Relaxed surfaces of Ge7Se12Cl4 (P-4)

Miller indices refer to the conventional cell with roughly a = 5.7 Å, c = 19.5 Å. A slab's termination, or an adsorbate's site, needn't be the most stable one. Unless it was free, the lattice is the bulk crystal's, which may come from another functional.

A (001) slab (4 Cl, 7 Ge and 12 Se atoms), relaxed in r2SCAN+rVV10:
23
Lattice="5.7294 0 0 0 5.7294 0 0 0 30.8449" pbc="T T F"
Cl 1.112 1.524 6.919
Cl 4.617 4.206 6.919
Ge 0 2.865 8.163
Se 4.286 1.411 9.32
Se 1.443 4.318 9.32
Ge 2.865 2.865 10.532
Se 1.429 1.439 11.76
Se 4.301 4.29 11.76
Ge 2.865 0 12.975
Se 4.296 1.434 14.2
Se 1.433 4.295 14.2
Ge 0 0 15.422
Se 1.434 1.433 16.645
Se 4.295 4.296 16.645
Ge 0 2.865 17.87
Se 4.29 1.429 19.085
Se 1.439 4.301 19.085
Ge 2.865 2.865 20.313
Se 1.411 1.443 21.525
Se 4.318 4.286 21.525
Ge 2.865 0 22.682
Cl 4.206 1.112 23.926
Cl 1.524 4.617 23.926

A (001) slab (8 Cl, 14 Ge and 24 Se atoms), relaxed in r2SCAN+rVV10 with the first 24 atoms held:
46
Lattice="5.7294 0 0 0 5.7294 0 0 0 50.026" pbc="T T F"
Ge 0 0 15.422
Se 1.435 1.433 16.645
Se 4.294 4.297 16.645
Ge 0 2.865 17.868
Se 4.288 1.428 19.08
Se 1.441 4.302 19.08
Ge 2.865 2.865 20.309
Se 1.402 1.443 21.512
Se 4.327 4.287 21.512
Ge 2.865 0 22.656
Cl 4.189 1.14 23.895
Cl 1.54 4.59 23.895
Cl 1.14 1.54 26.131
Cl 4.59 4.189 26.131
Ge 0 2.865 27.37
Se 4.287 1.402 28.514
Se 1.443 4.327 28.514
Ge 2.865 2.865 29.717
Se 1.428 1.441 30.946
Se 4.302 4.288 30.946
Ge 2.865 0 32.158
Se 4.297 1.435 33.381
Se 1.433 4.294 33.381
Ge 0 0 34.604
Cl 1.112 1.524 6.919
Cl 4.617 4.206 6.919
Ge 0 2.865 8.163
Se 4.286 1.411 9.32
Se 1.443 4.318 9.32
Ge 2.865 2.865 10.532
Se 1.429 1.439 11.76
Se 4.301 4.29 11.76
Ge 2.865 0 12.975
Se 4.296 1.434 14.2
Se 1.433 4.295 14.2
Se 1.434 1.433 35.826
Se 4.295 4.296 35.826
Ge 0 2.865 37.051
Se 4.29 1.429 38.266
Se 1.439 4.301 38.266
Ge 2.865 2.865 39.494
Se 1.411 1.443 40.706
Se 4.318 4.286 40.706
Ge 2.865 0 41.863
Cl 4.206 1.112 43.107
Cl 1.524 4.617 43.107
